Relaxed structures from a DFT study of gaseous ZrCl2; name: zirconium dichloride

They can include metastable forms and fragments. An ion may have rearranged or come apart. Learned potentials proposed many of the starting structures.

The neutral form of ZrCl2 (2 Cl and 1 Zr atoms, triplet), relaxed in ωB97X-D3(BJ):
3
pbc="F F F"
Zr 0.058 -0.366 0.277
Cl 2.135 0.731 0.128
Cl -2.194 -0.365 -0.405

The cation of ZrCl2 (2 Cl and 1 Zr atoms, charge +1, doublet), relaxed in ωB97X-D3(BJ):
3
pbc="F F F"
Zr 0.109 -0.676 0.47
Cl 1.75 0.784 -0.014
Cl -1.86 -0.108 -0.456

The anion of ZrCl2 (2 Cl and 1 Zr atoms, charge -1, doublet), relaxed in ωB97X-D3(BJ):
3
pbc="F F F"
Zr 0 0 0
Cl -0.843 2.263 -0.091
Cl 0.843 -2.263 0.091
